Relaxed structures: P-62m TaN(10-10) on F-43m BN(111)B

3 cells of TaN(10-10) on 8 of BN(111)B, with [1-210] along [10-1]; the film is strained by +1.5% and −1.7% in the plane and +0.5% along its normal. The learned potential PET-MAD placed the film on the substrate, for up to three pairs of terminations. DFT then relaxed up to 6 Å on each side of the interface, with the rest of the substrate held and the rest of the film rigid, and the same atoms of each slab alone.

The interface (72 B, 99 N and 27 Ta atoms), relaxed in r2SCAN+rVV10:
198
Lattice="5.1061 0 0 0 8.8441 0 0 0 44.8" pbc="T T F"
B 0 0.06 6.96
B 1.224 2.182 6.958
B 3.882 2.182 6.959
B 2.553 4.482 6.96
B 1.329 6.604 6.959
B 3.777 6.604 6.958
N 1.23 0.765 7.144
N 3.876 0.764 7.147
N 0 2.897 7.145
N 2.553 2.948 7.096
N 1.323 5.186 7.147
N 3.784 5.187 7.144
N 2.553 7.319 7.145
N 0 7.37 7.096
B 1.286 0.733 8.71
B 3.82 0.733 8.71
B 0 2.959 8.711
B 1.267 5.155 8.71
B 3.839 5.155 8.71
B 2.553 7.381 8.711
B 2.553 2.949 8.806
B 0 7.371 8.806
N 2.552 1.474 9.246
N 1.275 3.685 9.246
N 3.829 3.686 9.246
N 5.105 5.896 9.246
N 1.276 8.108 9.246
N 3.828 8.107 9.246
N 5.105 1.474 9.272
N 2.552 5.896 9.272
B 0 1.474 10.819
B 2.553 1.474 10.819
B 1.276 3.685 10.819
B 3.83 3.685 10.819
B 0 5.896 10.819
B 2.553 5.896 10.819
B 1.276 8.107 10.819
B 3.83 8.107 10.819
N 0 0 11.34
N 2.553 0 11.34
N 1.276 2.211 11.34
N 3.83 2.211 11.34
N 0 4.422 11.34
N 2.553 4.422 11.34
N 1.276 6.633 11.34
N 3.83 6.633 11.34
B 0 0 12.904
B 2.553 0 12.904
B 1.276 2.211 12.904
B 3.83 2.211 12.904
B 0 4.422 12.904
B 2.553 4.422 12.904
B 1.276 6.633 12.904
B 3.83 6.633 12.904
N 1.276 0.737 13.425
N 3.83 0.737 13.425
N 0 2.948 13.425
N 2.553 2.948 13.425
N 1.276 5.159 13.425
N 3.83 5.159 13.425
N 0 7.37 13.425
N 2.553 7.37 13.425
B 1.276 0.737 14.988
B 3.83 0.737 14.988
B 0 2.948 14.988
B 2.553 2.948 14.988
B 1.276 5.159 14.988
B 3.83 5.159 14.988
B 0 7.37 14.988
B 2.553 7.37 14.988
N 0 1.474 15.509
N 2.553 1.474 15.509
N 1.276 3.685 15.509
N 3.83 3.685 15.509
N 0 5.896 15.509
N 2.553 5.896 15.509
N 1.276 8.107 15.509
N 3.83 8.107 15.509
B 0 1.474 17.073
B 2.553 1.474 17.073
B 1.276 3.685 17.073
B 3.83 3.685 17.073
B 0 5.896 17.073
B 2.553 5.896 17.073
B 1.276 8.107 17.073
B 3.83 8.107 17.073
N 0 0 17.594
N 2.553 0 17.594
N 1.276 2.211 17.594
N 3.83 2.211 17.594
N 0 4.422 17.594
N 2.553 4.422 17.594
N 1.276 6.633 17.594
N 3.83 6.633 17.594
B 0 0 19.157
B 2.553 0 19.157
B 1.276 2.211 19.157
B 3.83 2.211 19.157
B 0 4.422 19.157
B 2.553 4.422 19.157
B 1.276 6.633 19.157
B 3.83 6.633 19.157
N 1.276 0.737 19.678
N 3.83 0.737 19.678
N 0 2.948 19.678
N 2.553 2.948 19.678
N 1.276 5.159 19.678
N 3.83 5.159 19.678
N 0 7.37 19.678
N 2.553 7.37 19.678
B 1.277 0.733 21.25
B 3.838 0.736 21.231
B 2.55 2.946 21.249
B 3.829 5.158 21.244
B 0.008 7.368 21.241
B 2.547 7.369 21.24
B 0.002 2.954 21.254
B 1.275 5.16 21.254
N 3.82 3.682 21.747
N 3.831 8.092 21.729
N 0.002 1.478 21.763
N 2.565 1.458 21.75
N 1.28 3.696 21.785
N 2.554 5.905 21.764
N 5.103 5.902 21.768
N 1.276 8.105 21.776
B 2.596 1.435 23.307
B 5.087 1.45 23.348
B 3.824 3.695 23.315
B 2.555 5.895 23.333
B 5.098 5.869 23.34
B 3.834 8.128 23.264
B 1.274 3.734 23.399
B 1.269 8.129 23.386
N 5.057 0.004 23.828
N 1.318 2.191 23.801
N 3.823 2.213 23.845
N 5.056 4.417 23.836
N 2.592 8.806 23.842
N 2.584 4.465 23.857
N 1.272 6.633 23.866
N 3.837 6.626 23.894
B 1.587 2.195 25.209
B 1.201 6.624 25.356
Ta 3.747 5.157 25.71
Ta 3.745 8.1 25.722
Ta 3.782 2.197 25.979
N 0.659 5.369 26.114
N 0.659 7.883 26.112
N 0.627 2.206 26.189
Ta 1.261 0.673 27.443
Ta 1.262 3.737 27.441
N 2.907 5.15 27.649
Ta 1.312 6.627 27.629
N 2.788 2.207 27.75
N 2.904 8.104 27.658
N 0.251 2.205 28.733
N 0.275 5.135 28.757
N 0.275 8.119 28.757
Ta 3.822 0.733 28.977
Ta 3.823 3.679 28.975
Ta 3.845 6.628 28.991
Ta 1.251 2.204 30.488
N 3.269 2.207 30.488
Ta 1.266 5.142 30.51
N 3.283 5.155 30.486
Ta 1.266 8.109 30.51
N 3.283 8.101 30.488
Ta 3.806 0.735 31.988
Ta 3.806 3.683 31.988
Ta 3.806 6.631 31.988
N 0.263 2.199 32.264
N 0.263 5.147 32.264
N 0.263 8.095 32.264
N 2.815 2.197 33.222
N 2.815 5.145 33.222
N 2.815 8.093 33.222
Ta 1.257 0.727 33.504
Ta 1.257 3.675 33.504
Ta 1.257 6.623 33.504
N 0.724 2.2 35.022
Ta 3.804 2.197 34.987
N 0.724 5.148 35.022
Ta 3.804 5.145 34.987
N 0.724 8.096 35.022
Ta 3.804 8.094 34.987
Ta 1.316 0.727 36.517
Ta 1.316 3.675 36.517
Ta 1.316 6.623 36.517
N 2.876 2.201 36.861
N 2.876 5.149 36.861
N 2.876 8.097 36.861
Ta 4.042 0.731 37.785
N 0.372 2.2 37.82
Ta 4.042 3.679 37.785
N 0.372 5.149 37.82
Ta 4.042 6.627 37.785
N 0.372 8.097 37.82

The strained slab of P-62m TaN(10-10) alone (27 N and 27 Ta atoms), relaxed in r2SCAN+rVV10:
54
Lattice="5.1061 0 0 0 8.8441 0 0 0 25.6" pbc="T T F"
Ta 3.869 2.206 6.925
Ta 3.869 5.154 6.925
Ta 3.869 8.102 6.925
N 0.675 2.205 7.003
N 0.675 5.153 7.003
N 0.675 8.101 7.003
Ta 1.224 0.731 8.368
Ta 1.224 3.679 8.368
Ta 1.224 6.627 8.368
N 2.841 2.205 8.644
N 2.841 5.153 8.644
N 2.841 8.101 8.644
N 0.261 2.205 9.677
N 0.261 5.153 9.677
N 0.261 8.101 9.677
Ta 3.818 0.731 9.914
Ta 3.818 3.679 9.914
Ta 3.818 6.627 9.914
Ta 1.254 2.203 11.426
N 3.273 2.206 11.418
Ta 1.254 5.151 11.426
N 3.273 5.154 11.418
Ta 1.254 8.099 11.426
N 3.273 8.102 11.418
Ta 3.806 0.734 12.916
Ta 3.806 3.682 12.916
Ta 3.806 6.63 12.916
N 0.263 2.199 13.192
N 0.263 5.147 13.192
N 0.263 8.095 13.192
N 2.815 2.197 14.15
N 2.815 5.145 14.15
N 2.815 8.093 14.15
Ta 1.257 0.726 14.432
Ta 1.257 3.674 14.432
Ta 1.257 6.622 14.432
Ta 3.803 2.197 15.915
Ta 3.803 5.145 15.915
Ta 3.803 8.093 15.915
N 0.723 2.2 15.95
N 0.723 5.148 15.95
N 0.723 8.096 15.95
Ta 1.315 0.727 17.445
Ta 1.315 3.675 17.445
Ta 1.315 6.623 17.445
N 2.876 2.2 17.789
N 2.876 5.148 17.789
N 2.876 8.096 17.789
Ta 4.042 0.731 18.712
N 0.371 2.2 18.748
Ta 4.042 3.679 18.712
N 0.371 5.148 18.748
Ta 4.042 6.627 18.712
N 0.371 8.096 18.748

The interface (72 B, 99 N and 27 Ta atoms), relaxed in r2SCAN+rVV10:
198
Lattice="5.1061 0 0 0 8.8441 0 0 0 44.8" pbc="T T F"
B 0 0.06 6.898
B 1.224 2.182 6.896
B 3.882 2.182 6.897
B 2.553 4.482 6.898
B 1.329 6.604 6.897
B 3.777 6.604 6.896
N 2.553 2.948 7.034
N 0 7.37 7.034
N 1.23 0.765 7.082
N 3.876 0.764 7.085
N 0 2.897 7.083
N 1.323 5.186 7.085
N 3.784 5.187 7.082
N 2.553 7.319 7.083
B 1.286 0.733 8.648
B 3.82 0.733 8.649
B 0 2.959 8.649
B 1.267 5.155 8.649
B 3.839 5.155 8.648
B 2.553 7.381 8.649
B 2.553 2.949 8.744
B 0 7.371 8.744
N 2.552 1.474 9.184
N 5.105 1.474 9.21
N 1.275 3.685 9.184
N 3.829 3.686 9.184
N 2.552 5.896 9.21
N 5.105 5.896 9.184
N 1.276 8.108 9.184
N 3.828 8.107 9.184
B 0 1.474 10.757
B 2.553 1.474 10.757
B 1.276 3.685 10.757
B 3.83 3.685 10.757
B 0 5.896 10.757
B 2.553 5.896 10.757
B 1.276 8.107 10.757
B 3.83 8.107 10.757
N 0 0 11.278
N 2.553 0 11.278
N 1.276 2.211 11.278
N 3.83 2.211 11.278
N 0 4.422 11.278
N 2.553 4.422 11.278
N 1.276 6.633 11.278
N 3.83 6.633 11.278
B 0 0 12.842
B 2.553 0 12.842
B 1.276 2.211 12.842
B 3.83 2.211 12.842
B 0 4.422 12.842
B 2.553 4.422 12.842
B 1.276 6.633 12.842
B 3.83 6.633 12.842
N 1.276 0.737 13.363
N 3.83 0.737 13.363
N 0 2.948 13.363
N 2.553 2.948 13.363
N 1.276 5.159 13.363
N 3.83 5.159 13.363
N 0 7.37 13.363
N 2.553 7.37 13.363
B 1.276 0.737 14.926
B 3.83 0.737 14.926
B 0 2.948 14.926
B 2.553 2.948 14.926
B 1.276 5.159 14.926
B 3.83 5.159 14.926
B 0 7.37 14.926
B 2.553 7.37 14.926
N 0 1.474 15.447
N 2.553 1.474 15.447
N 1.276 3.685 15.447
N 3.83 3.685 15.447
N 0 5.896 15.447
N 2.553 5.896 15.447
N 1.276 8.107 15.447
N 3.83 8.107 15.447
B 0 1.474 17.011
B 2.553 1.474 17.011
B 1.276 3.685 17.011
B 3.83 3.685 17.011
B 0 5.896 17.011
B 2.553 5.896 17.011
B 1.276 8.107 17.011
B 3.83 8.107 17.011
N 0 0 17.532
N 2.553 0 17.532
N 1.276 2.211 17.532
N 3.83 2.211 17.532
N 0 4.422 17.532
N 2.553 4.422 17.532
N 1.276 6.633 17.532
N 3.83 6.633 17.532
B 0 0 19.095
B 2.553 0 19.095
B 1.276 2.211 19.095
B 3.83 2.211 19.095
B 0 4.422 19.095
B 2.553 4.422 19.095
B 1.276 6.633 19.095
B 3.83 6.633 19.095
N 1.276 0.737 19.616
N 3.83 0.737 19.616
N 0 2.948 19.616
N 2.553 2.948 19.616
N 1.276 5.159 19.616
N 3.83 5.159 19.616
N 0 7.37 19.616
N 2.553 7.37 19.616
B 1.273 0.735 21.194
B 3.82 0.738 21.182
B 5.104 2.946 21.199
B 2.547 2.951 21.199
B 1.276 5.148 21.181
B 3.837 5.152 21.169
B 0.009 7.371 21.171
B 2.547 7.368 21.169
N 2.544 1.474 21.721
N 5.099 1.467 21.714
N 1.273 3.684 21.734
N 3.827 3.677 21.694
N 0.005 5.905 21.681
N 2.562 5.888 21.674
N 1.279 8.111 21.71
N 3.823 8.096 21.662
B 0.001 5.879 23.238
B 2.565 5.88 23.208
B 3.823 8.113 23.189
B 5.077 1.428 23.295
B 2.559 1.45 23.325
B 3.831 3.703 23.272
B 1.273 8.112 23.315
B 1.248 3.728 23.369
N 1.307 6.608 23.73
N 1.258 2.199 23.833
N 3.821 2.21 23.818
N 2.582 4.443 23.803
N 5.053 4.473 23.782
N 3.839 6.625 23.767
N 2.584 8.82 23.811
N 5.057 8.788 23.76
B 1.516 6.469 25.178
B 1.046 2.188 25.31
Ta 3.66 5.297 25.574
Ta 3.856 8.097 25.618
Ta 3.85 2.223 25.938
N 0.395 0.959 26.106
N 0.429 3.405 26.11
N 0.383 6.633 26.076
N 2.928 0.663 27.012
N 2.915 3.763 27.002
N 2.912 6.619 27.161
Ta 1.331 5.133 27.335
Ta 1.369 8.107 27.338
Ta 1.416 2.192 27.501
Ta 3.907 0.718 28.827
Ta 3.903 3.691 28.823
N 0.815 6.622 28.845
N 0.82 0.699 28.888
N 0.815 3.694 28.886
Ta 3.907 6.628 28.867
Ta 1.371 2.198 30.395
Ta 1.352 5.149 30.364
Ta 1.357 8.09 30.363
N 2.928 0.723 30.627
N 2.925 3.683 30.624
N 2.912 6.622 30.639
N 0.364 0.72 31.595
N 0.364 3.668 31.595
N 0.364 6.616 31.595
Ta 3.909 2.205 31.87
Ta 3.909 5.154 31.87
Ta 3.909 8.101 31.87
Ta 1.361 0.727 33.364
N 3.367 0.729 33.387
Ta 1.361 3.675 33.364
N 3.367 3.677 33.387
Ta 1.361 6.623 33.364
N 3.367 6.625 33.387
Ta 3.931 2.203 34.881
Ta 3.931 5.151 34.881
Ta 3.931 8.099 34.881
N 0.39 0.728 35.116
N 0.39 3.676 35.116
N 0.39 6.624 35.116
N 2.972 0.726 36.196
N 2.972 3.674 36.196
N 2.972 6.622 36.196
Ta 1.327 2.203 36.427
Ta 1.327 5.151 36.427
Ta 1.327 8.099 36.427
N 0.702 0.728 37.782
N 0.702 3.676 37.782
N 0.702 6.624 37.782
Ta 3.931 0.723 37.935
Ta 3.931 3.671 37.935
Ta 3.931 6.619 37.935

The strained slab of P-62m TaN(10-10) alone (27 N and 27 Ta atoms), relaxed in r2SCAN+rVV10:
54
Lattice="5.1061 0 0 0 8.8441 0 0 0 25.6" pbc="T T F"
Ta 4.118 1.905 6.849
Ta 4.118 4.853 6.849
Ta 4.118 7.801 6.849
N 0.448 0.43 6.976
N 0.448 3.378 6.976
N 0.448 6.326 6.976
N 2.978 0.43 7.834
N 2.978 3.378 7.834
N 2.978 6.326 7.834
Ta 1.454 1.904 8.206
Ta 1.454 4.852 8.206
Ta 1.454 7.8 8.206
N 0.896 0.43 9.694
Ta 3.982 0.431 9.658
N 0.896 3.378 9.694
Ta 3.982 3.379 9.658
N 0.896 6.326 9.694
Ta 3.982 6.327 9.658
Ta 1.448 1.903 11.193
Ta 1.448 4.851 11.193
Ta 1.448 7.8 11.193
N 3.005 0.432 11.443
N 3.005 3.38 11.443
N 3.005 6.328 11.443
N 0.451 0.425 12.411
N 0.451 3.373 12.411
N 0.451 6.321 12.411
Ta 3.996 1.91 12.686
Ta 3.996 4.858 12.686
Ta 3.996 7.806 12.686
Ta 1.448 0.432 14.18
N 3.453 0.433 14.203
Ta 1.448 3.38 14.18
N 3.453 3.381 14.203
Ta 1.448 6.328 14.18
N 3.453 6.329 14.203
Ta 4.018 1.908 15.697
Ta 4.018 4.856 15.697
Ta 4.018 7.804 15.697
N 0.477 0.433 15.932
N 0.477 3.381 15.932
N 0.477 6.329 15.932
N 3.059 0.431 17.012
N 3.059 3.379 17.012
N 3.059 6.327 17.012
Ta 1.414 1.907 17.243
Ta 1.414 4.855 17.243
Ta 1.414 7.803 17.243
N 0.789 0.432 18.598
N 0.789 3.38 18.598
N 0.789 6.328 18.598
Ta 4.018 0.428 18.751
Ta 4.018 3.376 18.751
Ta 4.018 6.324 18.751

The strained slab of P-62m TaN(10-10) alone (27 N and 27 Ta atoms), relaxed in r2SCAN+rVV10:
54
Lattice="5.1061 0 0 0 8.8441 0 0 0 25.6" pbc="T T F"
N 4.708 1.636 6.439
N 4.708 4.585 6.441
N 4.708 7.531 6.441
Ta 3.57 0.162 6.971
Ta 3.57 3.11 6.97
Ta 3.567 6.058 6.971
Ta 0.827 1.636 8.171
Ta 0.828 4.585 8.171
Ta 0.828 7.532 8.171
N 2.831 1.636 8.38
N 2.831 4.584 8.38
N 2.831 7.532 8.38
Ta 3.421 0.162 9.828
Ta 3.421 3.11 9.828
Ta 3.422 6.058 9.829
N 5.024 1.637 10.013
N 5.024 4.585 10.013
N 5.024 7.533 10.013
N 2.427 1.635 11.047
N 2.428 4.583 11.047
N 2.428 7.531 11.047
Ta 0.879 0.164 11.299
Ta 0.879 3.112 11.299
Ta 0.879 6.06 11.299
N 0.341 1.644 12.801
Ta 3.433 1.627 12.799
N 0.341 4.592 12.801
Ta 3.433 4.575 12.799
N 0.341 7.54 12.801
Ta 3.433 7.523 12.799
Ta 0.893 0.165 14.316
Ta 0.893 3.113 14.316
Ta 0.893 6.061 14.316
N 2.453 1.635 14.563
N 2.453 4.583 14.563
N 2.453 7.531 14.563
N 5.021 1.635 15.588
N 5.021 4.583 15.588
N 5.021 7.531 15.588
Ta 3.445 0.163 15.795
Ta 3.445 3.11 15.795
Ta 3.445 6.059 15.795
N 2.89 1.635 17.295
N 2.89 4.583 17.295
N 2.89 7.531 17.295
Ta 0.881 1.637 17.399
Ta 0.881 4.585 17.399
Ta 0.881 7.532 17.399
Ta 3.639 0.163 18.671
Ta 3.639 3.111 18.671
Ta 3.639 6.059 18.671
N 4.91 1.636 19.091
N 4.91 4.584 19.091
N 4.91 7.532 19.091
